Relaxed structures from a DFT study of the gas-phase ligand exchange Cu(dmap)2 + SiH2Cl2 → Cu(dmap)Cl + SiH2ClOCH(CH2N(CH3)2)(CH3); dmap: 1-dimethylamino-2-propoxide

They can include metastable forms and fragments. Learned potentials proposed many of the starting structures.

The products' complex (10 C, 2 Cl, 1 Cu, 26 H, 2 N, 2 O and 1 Si atoms, doublet), relaxed in ωB97X-D3(BJ):
44
pbc="F F F"
Cu 0.107 -0.769 -0.521
C 0.027 3.015 -2.053
H 0.715 3.601 -2.686
H 0.115 3.367 -1.012
H -1.003 3.207 -2.392
C 0.323 1.519 -2.125
H 0.235 1.214 -3.193
O -0.567 0.799 -1.332
C 1.746 1.224 -1.657
H 1.899 1.714 -0.683
H 2.516 1.595 -2.361
N 1.906 -0.228 -1.436
C 1.921 -0.981 -2.7
H 2.011 -2.05 -2.471
H 0.983 -0.815 -3.247
H 2.769 -0.663 -3.335
C 3.138 -0.498 -0.686
H 3.12 0.06 0.259
H 3.202 -1.57 -0.464
H 4.022 -0.181 -1.27
C -1.083 1.7 2.835
H -0.718 2.399 2.067
H -0.435 1.774 3.719
H -2.105 1.994 3.122
C -1.075 0.285 2.278
H -1.377 -0.422 3.073
O 0.254 -0.058 1.846
C -2.042 0.174 1.097
H -1.891 1.029 0.426
H -3.075 0.207 1.495
N -1.852 -1.037 0.28
C -2.094 -2.257 1.062
H -1.364 -2.353 1.872
H -3.117 -2.243 1.483
H -1.973 -3.133 0.415
C -2.783 -1.01 -0.863
H -3.832 -1.034 -0.512
H -2.595 -0.104 -1.451
H -2.6 -1.893 -1.491
Cl 1.538 -0.158 4.571
Si 1.186 -1.079 2.743
H 0.483 -2.319 3.107
H 2.497 -1.221 2.108
Cl 0.867 -2.803 0.082

The reactants' complex (10 C, 2 Cl, 1 Cu, 26 H, 2 N, 2 O and 1 Si atoms, doublet), relaxed in ωB97X-D3(BJ):
44
pbc="F F F"
Cu -0.099 -0.287 -0.267
C -0.874 1.048 -4.011
H -0.235 1.438 -4.82
H -1.431 1.887 -3.562
H -1.604 0.351 -4.45
C -0.058 0.326 -2.941
H 0.504 -0.492 -3.443
O -0.893 -0.181 -1.945
C 0.948 1.276 -2.289
H 0.394 2.15 -1.908
H 1.724 1.635 -2.991
N 1.579 0.608 -1.126
C 2.596 -0.357 -1.582
H 3.061 -0.844 -0.717
H 2.128 -1.131 -2.201
H 3.376 0.161 -2.169
C 2.191 1.591 -0.222
H 1.421 2.288 0.14
H 2.626 1.073 0.642
H 2.979 2.168 -0.741
C 0.077 0.318 3.832
H 0.427 1.324 3.548
H 0.92 -0.227 4.279
H -0.712 0.419 4.595
C -0.438 -0.422 2.604
H -0.735 -1.442 2.907
O 0.579 -0.512 1.613
C -1.643 0.289 1.999
H -1.402 1.357 1.879
H -2.516 0.214 2.675
N -1.96 -0.238 0.664
C -2.514 -1.599 0.708
H -1.816 -2.281 1.207
H -3.483 -1.61 1.241
H -2.656 -1.952 -0.322
C -2.893 0.654 -0.041
H -3.858 0.709 0.497
H -2.459 1.661 -0.108
H -3.038 0.281 -1.06
Cl 0.765 -2.785 0.001
Si 1.768 -1.961 1.694
H 1.213 -2.315 3.016
H 2.838 -0.989 1.398
Cl 3.202 -3.6 1.775
